Relaxed structures: Pmmn Cu3Al(001) on C2/m NbTe2(20-1)

5 cells of Cu3Al(001) on 3 of NbTe2(20-1), with [2-10] along [1-12]; the film is strained by +2.0% and −1.0% in the plane and −0.3% along its normal. The learned potential PET-MAD placed the film on the substrate, for up to three pairs of terminations. DFT then relaxed up to 6 Å on each side of the interface, with the rest of the substrate held and the rest of the film rigid, and the same atoms of each slab alone.

The interface (30 Al, 90 Cu, 18 Nb and 36 Te atoms), relaxed in r2SCAN+rVV10:
174
Lattice="-1.8391 9.7356 0 -11.0349 0 0 0 0 38.4" pbc="T T F"
Te -11.035 8.593 7.028
Te -7.357 8.593 7.028
Te -3.679 8.593 7.028
Te -9.201 5.496 7.065
Te -5.522 5.496 7.065
Te -1.844 5.496 7.065
Te -11.039 2.143 7.553
Te -7.36 2.143 7.553
Te -3.682 2.143 7.553
Nb -9.194 9.268 8.944
Nb -5.515 9.268 8.944
Nb -1.837 9.268 8.944
Nb -11.041 6.5 8.992
Nb -7.363 6.5 8.992
Nb -3.685 6.5 8.992
Nb -9.199 3.723 9.064
Nb -5.521 3.723 9.064
Nb -1.843 3.723 9.064
Te -9.2 1.115 10.419
Te -5.521 1.115 10.419
Te -1.843 1.115 10.419
Te -9.199 7.465 10.91
Te -5.521 7.465 10.91
Te -1.843 7.465 10.91
Te -11.038 4.408 10.967
Te -7.359 4.408 10.967
Te -3.681 4.408 10.967
Te -10.955 1.951 13.742
Te -7.328 1.972 13.715
Te -3.703 1.952 13.717
Te -10.966 8.628 13.725
Te -7.369 8.608 13.758
Te -3.641 8.674 13.867
Te -1.843 5.281 14.231
Te -9.142 5.241 14.259
Te -5.482 5.277 14.294
Nb -5.528 2.722 15.644
Nb -1.827 2.682 15.575
Nb -9.104 2.683 15.679
Nb -11.037 6.82 15.703
Nb -12.653 9.594 15.71
Nb -5.655 9.598 15.698
Nb -9.195 9.681 15.717
Nb -7.325 6.834 15.766
Nb -3.645 6.856 15.804
Te -11.04 4.255 17.128
Te -3.603 4.264 17.18
Te -7.34 4.252 17.268
Te -1.809 0.853 17.462
Te -5.506 0.951 17.645
Te -9.212 7.555 17.583
Te -9.119 0.904 17.731
Te -1.756 7.488 17.683
Te -5.525 7.572 17.714
Cu -8.886 3.192 19.669
Cu -11.275 4.173 19.724
Cu -2.68 5.092 19.718
Cu -12.218 9.043 19.834
Cu -1.725 0.303 19.92
Cu -4.124 1.262 19.921
Cu -6.488 2.217 19.861
Cu -5.035 6.112 19.875
Cu -7.443 7.094 19.877
Cu -9.801 8.028 19.984
Cu -8.438 0.768 20.435
Cu -6.978 4.651 20.367
Al -10.853 1.789 20.54
Cu -2.191 2.722 20.49
Al -4.585 3.687 20.496
Al -9.356 5.59 20.545
Cu -11.767 6.574 20.46
Cu -5.502 8.561 20.478
Al -3.119 7.574 20.563
Al -7.888 9.51 20.599
Al -1.456 4.657 21.93
Al -2.941 0.767 22.042
Al -7.731 2.726 21.956
Cu -10.108 3.682 21.981
Cu -3.84 5.616 21.997
Al -6.256 6.572 22.016
Al -11.035 8.553 22.025
Cu -2.374 9.532 22.022
Cu -5.333 1.743 22.069
Cu -8.627 7.556 22.097
Cu -9.626 1.256 22.722
Cu -3.39 3.212 22.741
Cu -5.802 4.17 22.736
Cu -8.165 5.112 22.75
Cu -1.91 7.085 22.741
Cu -4.331 8.052 22.749
Cu -7.272 0.291 22.759
Cu -1.006 2.228 22.762
Cu -10.568 6.108 22.751
Cu -6.693 9.024 22.771
Cu -1.728 0.261 24.209
Cu -4.131 1.262 24.213
Cu -6.529 2.237 24.208
Cu -8.917 3.195 24.191
Cu -11.296 4.168 24.188
Cu -2.647 5.144 24.182
Cu -5.029 6.103 24.2
Cu -7.431 7.074 24.217
Cu -9.827 8.065 24.223
Cu -12.224 9.05 24.199
Cu -8.446 0.764 24.951
Al -10.837 1.736 24.963
Cu -2.193 2.711 24.951
Al -4.584 3.683 24.963
Cu -6.975 4.658 24.951
Al -9.365 5.63 24.963
Cu -11.756 6.605 24.951
Al -3.112 7.577 24.963
Cu -5.503 8.552 24.951
Al -7.894 9.524 24.963
Al -2.928 0.762 26.427
Cu -5.32 1.736 26.438
Al -7.71 2.709 26.427
Cu -10.102 3.683 26.438
Al -1.457 4.656 26.427
Cu -3.849 5.631 26.438
Al -6.239 6.603 26.427
Cu -8.63 7.578 26.438
Al -11.021 8.55 26.427
Cu -2.377 9.525 26.438
Cu -7.252 0.275 27.148
Cu -9.638 1.248 27.149
Cu -0.999 2.222 27.148
Cu -3.385 3.196 27.149
Cu -5.781 4.169 27.148
Cu -8.167 5.143 27.149
Cu -10.563 6.116 27.148
Cu -1.914 7.09 27.149
Cu -4.309 8.063 27.148
Cu -6.696 9.037 27.149
Cu -1.741 0.279 28.633
Cu -4.115 1.245 28.635
Cu -6.522 2.226 28.633
Cu -8.896 3.192 28.635
Cu -11.304 4.173 28.633
Cu -2.643 5.14 28.635
Cu -5.051 6.12 28.633
Cu -7.425 7.087 28.635
Cu -9.833 8.067 28.633
Cu -12.207 9.034 28.635
Cu -8.444 0.762 29.31
Al -10.835 1.737 29.323
Cu -2.191 2.709 29.31
Al -4.582 3.684 29.323
Cu -6.973 4.656 29.31
Al -9.364 5.631 29.323
Cu -11.755 6.603 29.31
Al -3.111 7.578 29.323
Cu -5.502 8.55 29.31
Al -7.893 9.525 29.323
Al -2.925 0.761 30.949
Cu -5.318 1.735 30.868
Al -7.707 2.708 30.949
Cu -10.1 3.682 30.868
Al -1.454 4.655 30.949
Cu -3.847 5.629 30.868
Al -6.235 6.603 30.949
Cu -8.629 7.576 30.868
Al -11.017 8.55 30.949
Cu -2.376 9.523 30.868
Cu -7.238 0.273 31.455
Cu -9.648 1.248 31.453
Cu -0.985 2.22 31.455
Cu -3.395 3.195 31.453
Cu -5.766 4.167 31.455
Cu -8.177 5.142 31.453
Cu -10.548 6.114 31.455
Cu -1.924 7.089 31.453
Cu -4.295 8.061 31.455
Cu -6.706 9.037 31.453

The strained slab of Pmmn Cu3Al(001) alone (30 Al and 90 Cu atoms), relaxed in r2SCAN+rVV10:
120
Lattice="-1.8391 9.7356 0 -11.0349 0 0 0 0 25.6" pbc="T T F"
Cu -1.711 0.334 6.982
Cu -4.071 1.298 6.982
Cu -6.492 2.281 6.982
Cu -8.853 3.245 6.982
Cu -11.274 4.228 6.982
Cu -2.6 5.192 6.982
Cu -5.021 6.175 6.982
Cu -7.382 7.139 6.982
Cu -9.803 8.122 6.982
Cu -12.163 9.086 6.982
Al -10.799 1.789 7.524
Al -4.546 3.736 7.524
Al -9.328 5.684 7.524
Al -3.075 7.631 7.524
Al -7.857 9.578 7.524
Cu -8.408 0.816 7.573
Cu -2.155 2.763 7.573
Cu -6.937 4.71 7.573
Cu -11.719 6.657 7.573
Cu -5.466 8.604 7.573
Al -2.891 0.816 9.123
Cu -5.281 1.79 9.144
Al -7.672 2.763 9.122
Cu -10.063 3.737 9.144
Al -1.419 4.71 9.122
Cu -3.81 5.684 9.144
Al -6.201 6.658 9.122
Cu -8.592 7.631 9.144
Al -10.983 8.605 9.122
Cu -2.339 9.578 9.144
Cu -7.211 0.33 9.843
Cu -9.605 1.303 9.843
Cu -0.958 2.277 9.843
Cu -3.352 3.25 9.843
Cu -5.74 4.224 9.843
Cu -8.134 5.197 9.843
Cu -10.521 6.171 9.843
Cu -1.881 7.145 9.843
Cu -4.268 8.118 9.843
Cu -6.663 9.092 9.843
Cu -1.691 0.328 11.316
Cu -4.09 1.305 11.316
Cu -6.472 2.275 11.316
Cu -8.871 3.252 11.316
Cu -11.254 4.223 11.316
Cu -2.618 5.199 11.316
Cu -5.001 6.17 11.316
Cu -7.4 7.146 11.316
Cu -9.783 8.117 11.316
Cu -12.182 9.094 11.316
Cu -8.408 0.818 12.057
Al -10.799 1.79 12.068
Cu -2.155 2.765 12.057
Al -4.546 3.737 12.068
Cu -6.936 4.712 12.057
Al -9.327 5.684 12.068
Cu -11.718 6.659 12.057
Al -3.074 7.631 12.068
Cu -5.465 8.606 12.057
Al -7.856 9.578 12.068
Al -2.89 0.816 13.533
Cu -5.282 1.79 13.544
Al -7.672 2.763 13.533
Cu -10.064 3.738 13.544
Al -1.419 4.71 13.533
Cu -3.811 5.685 13.544
Al -6.201 6.657 13.533
Cu -8.592 7.632 13.544
Al -10.982 8.604 13.533
Cu -2.339 9.579 13.544
Cu -7.214 0.329 14.254
Cu -9.6 1.303 14.255
Cu -0.961 2.276 14.254
Cu -3.347 3.25 14.255
Cu -5.743 4.223 14.254
Cu -8.129 5.197 14.255
Cu -10.524 6.17 14.254
Cu -1.876 7.144 14.255
Cu -4.271 8.117 14.254
Cu -6.657 9.091 14.255
Cu -1.703 0.333 15.739
Cu -4.077 1.299 15.74
Cu -6.484 2.28 15.739
Cu -8.858 3.247 15.74
Cu -11.266 4.227 15.739
Cu -2.605 5.194 15.74
Cu -5.013 6.174 15.739
Cu -7.387 7.141 15.74
Cu -9.795 8.121 15.739
Cu -12.169 9.088 15.74
Cu -8.406 0.816 16.415
Al -10.797 1.791 16.428
Cu -2.153 2.763 16.415
Al -4.544 3.738 16.428
Cu -6.935 4.71 16.415
Al -9.326 5.685 16.428
Cu -11.717 6.657 16.415
Al -3.073 7.632 16.428
Cu -5.464 8.604 16.415
Al -7.855 9.579 16.428
Cu -5.28 1.789 17.973
Cu -10.062 3.736 17.973
Cu -3.809 5.683 17.973
Cu -8.591 7.63 17.973
Cu -2.337 9.577 17.973
Al -2.887 0.815 18.055
Al -7.668 2.762 18.055
Al -1.415 4.71 18.055
Al -6.197 6.657 18.055
Al -10.979 8.604 18.055
Cu -7.2 0.327 18.561
Cu -9.61 1.302 18.558
Cu -0.947 2.274 18.561
Cu -3.357 3.249 18.558
Cu -5.728 4.221 18.561
Cu -8.139 5.196 18.558
Cu -10.51 6.168 18.561
Cu -1.886 7.144 18.558
Cu -4.257 8.115 18.561
Cu -6.667 9.091 18.558

The interface (30 Al, 90 Cu, 18 Nb and 36 Te atoms), relaxed in r2SCAN+rVV10:
174
Lattice="-1.8391 9.7356 0 -11.0349 0 0 0 0 38.4" pbc="T T F"
Te -9.201 5.496 7.041
Te -5.522 5.496 7.041
Te -1.844 5.496 7.041
Te -11.035 8.593 7.004
Te -7.357 8.593 7.004
Te -3.679 8.593 7.004
Te -11.039 2.143 7.529
Te -7.36 2.143 7.529
Te -3.682 2.143 7.529
Nb -9.194 9.268 8.92
Nb -5.515 9.268 8.92
Nb -1.837 9.268 8.92
Nb -9.199 3.723 9.04
Nb -5.521 3.723 9.04
Nb -1.843 3.723 9.04
Nb -11.041 6.5 8.967
Nb -7.363 6.5 8.967
Nb -3.685 6.5 8.967
Te -9.2 1.115 10.395
Te -5.521 1.115 10.395
Te -1.843 1.115 10.395
Te -11.038 4.408 10.943
Te -7.359 4.408 10.943
Te -3.681 4.408 10.943
Te -9.199 7.465 10.886
Te -5.521 7.465 10.886
Te -1.843 7.465 10.886
Te -7.35 1.948 13.716
Te -3.804 1.933 13.687
Te -10.995 8.586 13.722
Te -7.428 8.583 13.714
Te -11.011 1.905 13.751
Te -3.696 8.653 13.912
Te -9.221 5.203 14.201
Te -1.896 5.245 14.165
Te -5.507 5.239 14.315
Nb -1.953 2.671 15.539
Nb -9.124 2.639 15.659
Nb -5.571 2.677 15.709
Nb -11.127 6.783 15.705
Nb -7.429 6.777 15.687
Nb -12.635 9.536 15.72
Nb -5.801 9.643 15.684
Nb -9.212 9.664 15.729
Nb -3.574 6.793 15.8
Te -11.081 4.206 17.015
Te -3.648 4.21 17.24
Te -7.425 4.219 17.259
Te -1.864 0.791 17.367
Te -9.255 7.497 17.533
Te -5.594 7.517 17.591
Te -9.191 0.91 17.759
Te -5.546 0.87 17.751
Te -1.797 7.461 17.793
Cu -8.642 3.397 19.818
Al -11.095 4.298 19.757
Cu -2.482 5.251 19.823
Cu -12.001 9.189 19.881
Al -1.541 0.469 19.988
Cu -3.92 1.429 20.023
Al -6.295 2.46 19.978
Al -4.844 6.238 20.005
Cu -7.207 7.243 20.015
Al -9.613 8.184 20.07
Cu -8.236 0.946 20.531
Cu -2.91 7.729 20.546
Cu -10.637 1.912 20.565
Cu -1.958 2.877 20.617
Cu -4.366 3.84 20.584
Cu -6.769 4.839 20.616
Cu -9.195 5.746 20.613
Cu -11.562 6.714 20.567
Cu -5.271 8.713 20.641
Cu -7.684 9.665 20.584
Cu -9.904 3.81 22.017
Cu -1.246 4.813 22.024
Cu -2.733 0.934 22.127
Cu -5.125 1.887 22.123
Cu -7.549 2.871 22.08
Cu -3.593 5.776 22.077
Cu -6.029 6.758 22.145
Cu -8.403 7.695 22.134
Cu -10.855 8.713 22.09
Cu -2.152 9.669 22.066
Cu -7.062 0.428 22.781
Al -9.448 1.4 22.82
Cu -0.785 2.374 22.826
Al -3.179 3.362 22.831
Cu -5.57 4.321 22.819
Al -7.977 5.272 22.842
Cu -10.365 6.267 22.817
Al -1.708 7.24 22.826
Cu -4.083 8.21 22.816
Al -6.498 9.193 22.837
Al -1.522 0.424 24.294
Cu -3.924 1.407 24.31
Al -6.326 2.381 24.292
Cu -8.716 3.341 24.304
Al -11.09 4.321 24.266
Cu -2.436 5.294 24.302
Al -4.823 6.256 24.297
Cu -7.227 7.235 24.317
Al -9.625 8.217 24.296
Cu -12.015 9.189 24.304
Cu -8.24 0.911 25.054
Cu -10.636 1.889 25.053
Cu -1.986 2.858 25.054
Cu -4.383 3.836 25.053
Cu -6.768 4.805 25.054
Cu -9.164 5.783 25.053
Cu -11.55 6.752 25.054
Cu -2.911 7.73 25.053
Cu -5.297 8.699 25.054
Cu -7.693 9.677 25.053
Cu -2.728 0.916 26.512
Cu -5.113 1.885 26.511
Cu -7.509 2.863 26.512
Cu -9.895 3.832 26.511
Cu -1.256 4.81 26.512
Cu -3.642 5.779 26.511
Cu -6.038 6.757 26.512
Cu -8.424 7.727 26.511
Cu -10.82 8.704 26.512
Cu -2.17 9.674 26.511
Cu -7.046 0.426 27.228
Al -9.438 1.401 27.222
Cu -0.793 2.373 27.228
Al -3.185 3.348 27.222
Cu -5.575 4.321 27.228
Al -7.967 5.295 27.222
Cu -10.357 6.268 27.228
Al -1.713 7.242 27.222
Cu -4.104 8.215 27.228
Al -6.495 9.189 27.222
Al -1.53 0.427 28.72
Cu -3.921 1.4 28.739
Al -6.312 2.374 28.72
Cu -8.703 3.347 28.739
Al -11.094 4.321 28.72
Cu -2.45 5.294 28.739
Al -4.841 6.268 28.72
Cu -7.231 7.241 28.739
Al -9.623 8.215 28.72
Cu -12.013 9.188 28.739
Cu -8.242 0.912 29.406
Cu -10.632 1.886 29.407
Cu -1.989 2.86 29.406
Cu -4.379 3.833 29.407
Cu -6.771 4.807 29.406
Cu -9.161 5.78 29.407
Cu -11.553 6.754 29.406
Cu -2.908 7.727 29.407
Cu -5.3 8.701 29.406
Cu -7.69 9.674 29.407
Cu -2.72 0.913 30.96
Cu -5.119 1.889 30.957
Cu -7.502 2.861 30.96
Cu -9.9 3.836 30.957
Cu -1.249 4.808 30.96
Cu -3.647 5.783 30.957
Cu -6.031 6.755 30.96
Cu -8.429 7.73 30.957
Cu -10.812 8.702 30.96
Cu -2.176 9.678 30.957
Cu -7.047 0.428 31.539
Cu -0.794 2.376 31.539
Cu -5.575 4.323 31.539
Cu -10.357 6.27 31.539
Cu -4.104 8.217 31.539
Al -9.438 1.402 31.586
Al -3.185 3.349 31.586
Al -7.967 5.296 31.586
Al -1.713 7.244 31.586
Al -6.495 9.191 31.586

The strained slab of Pmmn Cu3Al(001) alone (30 Al and 90 Cu atoms), relaxed in r2SCAN+rVV10:
120
Lattice="-1.8391 9.7356 0 -11.0349 0 0 0 0 25.6" pbc="T T F"
Al -1.572 0.411 6.943
Al -6.354 2.358 6.943
Al -11.136 4.305 6.943
Al -4.883 6.252 6.943
Al -9.664 8.199 6.943
Cu -3.963 1.384 7.01
Cu -8.745 3.332 7.01
Cu -2.492 5.279 7.01
Cu -7.274 7.226 7.01
Cu -12.055 9.173 7.01
Cu -8.277 0.894 7.595
Cu -10.684 1.875 7.595
Cu -2.024 2.841 7.595
Cu -4.431 3.822 7.595
Cu -6.806 4.788 7.595
Cu -9.213 5.769 7.595
Cu -11.587 6.736 7.595
Cu -2.96 7.716 7.595
Cu -5.334 8.683 7.595
Cu -7.741 9.663 7.595
Cu -2.767 0.897 9.131
Cu -5.159 1.871 9.131
Cu -7.549 2.844 9.131
Cu -9.941 3.818 9.131
Cu -1.296 4.791 9.131
Cu -3.688 5.766 9.131
Cu -6.077 6.738 9.131
Cu -8.47 7.713 9.131
Cu -10.859 8.685 9.131
Cu -2.217 9.66 9.131
Cu -7.09 0.411 9.828
Al -9.481 1.384 9.842
Cu -0.837 2.358 9.828
Al -3.228 3.331 9.842
Cu -5.619 4.305 9.828
Al -8.009 5.278 9.842
Cu -10.4 6.252 9.828
Al -1.756 7.226 9.842
Cu -4.147 8.199 9.828
Al -6.538 9.173 9.842
Al -1.572 0.411 11.325
Cu -3.963 1.384 11.327
Al -6.354 2.358 11.325
Cu -8.745 3.331 11.327
Al -11.136 4.305 11.325
Cu -2.492 5.279 11.327
Al -4.883 6.252 11.325
Cu -7.273 7.226 11.327
Al -9.664 8.199 11.325
Cu -12.055 9.173 11.327
Cu -8.282 0.896 12.07
Cu -10.678 1.873 12.07
Cu -2.029 2.843 12.07
Cu -4.425 3.82 12.07
Cu -6.811 4.79 12.07
Cu -9.207 5.767 12.07
Cu -11.593 6.737 12.07
Cu -2.954 7.715 12.07
Cu -5.34 8.684 12.07
Cu -7.736 9.662 12.07
Cu -2.77 0.9 13.529
Cu -5.156 1.87 13.528
Cu -7.552 2.847 13.529
Cu -9.938 3.817 13.528
Cu -1.299 4.795 13.529
Cu -3.685 5.764 13.528
Cu -6.081 6.742 13.529
Cu -8.466 7.711 13.528
Cu -10.863 8.689 13.529
Cu -2.213 9.658 13.528
Cu -7.089 0.411 14.244
Al -9.481 1.385 14.239
Cu -0.836 2.358 14.244
Al -3.228 3.332 14.239
Cu -5.618 4.305 14.244
Al -8.009 5.279 14.239
Cu -10.4 6.252 14.244
Al -1.756 7.227 14.239
Cu -4.147 8.2 14.244
Al -6.538 9.174 14.239
Al -1.573 0.411 15.736
Al -6.355 2.358 15.736
Al -11.137 4.306 15.736
Al -4.883 6.253 15.736
Al -9.665 8.2 15.736
Cu -3.964 1.385 15.755
Cu -8.746 3.332 15.755
Cu -2.493 5.279 15.755
Cu -7.274 7.226 15.755
Cu -12.056 9.173 15.755
Cu -8.285 0.897 16.423
Cu -10.675 1.87 16.423
Cu -2.032 2.844 16.423
Cu -4.422 3.818 16.423
Cu -6.814 4.791 16.423
Cu -9.204 5.765 16.423
Cu -11.596 6.738 16.423
Cu -2.951 7.712 16.423
Cu -5.342 8.686 16.423
Cu -7.732 9.659 16.423
Cu -2.763 0.898 17.976
Cu -5.161 1.874 17.973
Cu -7.545 2.845 17.976
Cu -9.943 3.821 17.973
Cu -1.292 4.793 17.976
Cu -3.69 5.768 17.973
Cu -6.073 6.74 17.976
Cu -8.472 7.715 17.973
Cu -10.855 8.687 17.976
Cu -2.219 9.662 17.973
Cu -7.09 0.413 18.555
Al -9.481 1.387 18.602
Cu -0.837 2.36 18.555
Al -3.228 3.334 18.602
Cu -5.618 4.307 18.555
Al -8.009 5.281 18.602
Cu -10.4 6.255 18.555
Al -1.756 7.228 18.602
Cu -4.147 8.202 18.555
Al -6.538 9.175 18.602
